Relaxed surfaces of Sn2Cu5V (Pm)

Miller indices refer to the conventional cell with roughly a = 4.7 Å, b = 4.4 Å, c = 5.7 Å, beta = 90.2°. A slab's termination, or an adsorbate's site, needn't be the most stable one. Unless it was free, the lattice is the bulk crystal's, which may come from another functional.

A (100) slab (20 Cu, 8 Sn and 4 V atoms), relaxed in RPBE with the first 18 atoms held:
32
Lattice="5.6893 0 0 0 8.7686 0 0 0 23.0755" pbc="T T F"
Sn 2.81 2.192 5.987
Sn 2.81 6.576 5.987
Cu 0.014 2.192 6.471
Cu 0.014 6.576 6.471
Cu 1.452 0 6.998
V 4.32 0 7.009
Cu 1.452 4.384 6.998
V 4.32 4.384 7.009
Cu 1.467 2.192 8.509
Cu 1.467 6.576 8.509
Cu 4.209 2.192 8.631
Cu 4.209 6.576 8.631
Cu 2.832 0 9.316
Cu 2.832 4.384 9.316
Sn 5.684 0 9.538
Sn 5.684 4.384 9.538
Sn 2.681 2.192 11.037
Sn 2.681 6.576 11.037
Cu 5.576 2.192 11.373
Cu 5.576 6.576 11.373
Cu 1.289 0 11.985
V 4.181 0 12.01
Cu 1.289 4.384 11.985
V 4.181 4.384 12.01
Cu 1.425 2.192 13.536
Cu 1.425 6.576 13.536
Cu 4.191 2.192 13.608
Cu 4.191 6.576 13.608
Cu 2.773 0 14.132
Cu 2.773 4.384 14.132
Sn 0.017 0 14.561
Sn 0.017 4.384 14.561

A (100) slab with H added as an adsorbate (20 Cu, 1 H, 8 Sn and 4 V atoms, net moment 0.2 μB), relaxed in RPBE with the first 18 atoms held:
33
Lattice="5.6893 0 0 0 8.7686 0 0 0 23.0755" pbc="T T F"
Sn 0.019 0 5.987
Sn 0.019 4.384 5.987
Cu 2.804 0 6.419
Cu 2.804 4.384 6.419
Cu 1.433 2.192 7.021
Cu 4.204 2.192 6.962
Cu 1.433 6.576 7.021
Cu 4.204 6.576 6.962
Cu 1.318 0 8.52
Cu 1.318 4.384 8.52
V 4.203 0 8.57
V 4.203 4.384 8.57
Cu 5.573 2.192 9.198
Cu 5.573 6.576 9.198
Sn 2.681 2.192 9.538
Sn 2.681 6.576 9.538
Sn 5.684 0 11.037
Sn 5.684 4.384 11.037
Cu 2.831 4.382 11.256
Cu 2.804 8.767 11.258
Cu 1.502 2.208 12.037
Cu 4.162 2.18 11.961
Cu 4.159 6.569 11.96
Cu 1.511 6.565 12.058
V 4.358 4.376 13.545
Cu 1.426 4.346 13.596
V 4.252 8.728 13.561
Cu 1.461 8.755 13.606
Cu 5.682 2.156 14.097
Cu 0.006 6.54 14.075
H 0.067 0.419 14.556
Sn 2.843 2.222 14.561
Sn 2.794 6.514 14.601

A (100) slab with H added as an adsorbate (20 Cu, 1 H, 8 Sn and 4 V atoms, net moment 0.2 μB), relaxed in RPBE with the first 18 atoms held:
33
Lattice="5.6893 0 0 0 8.7686 0 0 0 23.0755" pbc="T T F"
Sn 0.019 0 5.987
Sn 0.019 4.384 5.987
Cu 2.804 0 6.419
Cu 2.804 4.384 6.419
Cu 1.433 2.192 7.021
Cu 4.204 2.192 6.962
Cu 1.433 6.576 7.021
Cu 4.204 6.576 6.962
Cu 1.318 0 8.52
Cu 1.318 4.384 8.52
V 4.203 0 8.57
V 4.203 4.384 8.57
Cu 5.573 2.192 9.198
Cu 5.573 6.576 9.198
Sn 2.681 2.192 9.538
Sn 2.681 6.576 9.538
Sn 5.684 0 11.037
Sn 5.684 4.384 11.037
Cu 2.805 0 11.243
Cu 2.837 4.384 11.266
Cu 4.165 2.193 11.966
Cu 4.165 6.576 11.966
Cu 1.507 2.209 12.051
Cu 1.507 6.559 12.051
V 4.242 0 13.542
Cu 1.478 0 13.582
Cu 1.445 4.384 13.607
V 4.387 4.384 13.557
Cu 0.008 2.162 14.098
Cu 0.008 6.607 14.098
H 0.087 0 14.557
Sn 2.831 2.239 14.581
Sn 2.831 6.53 14.581
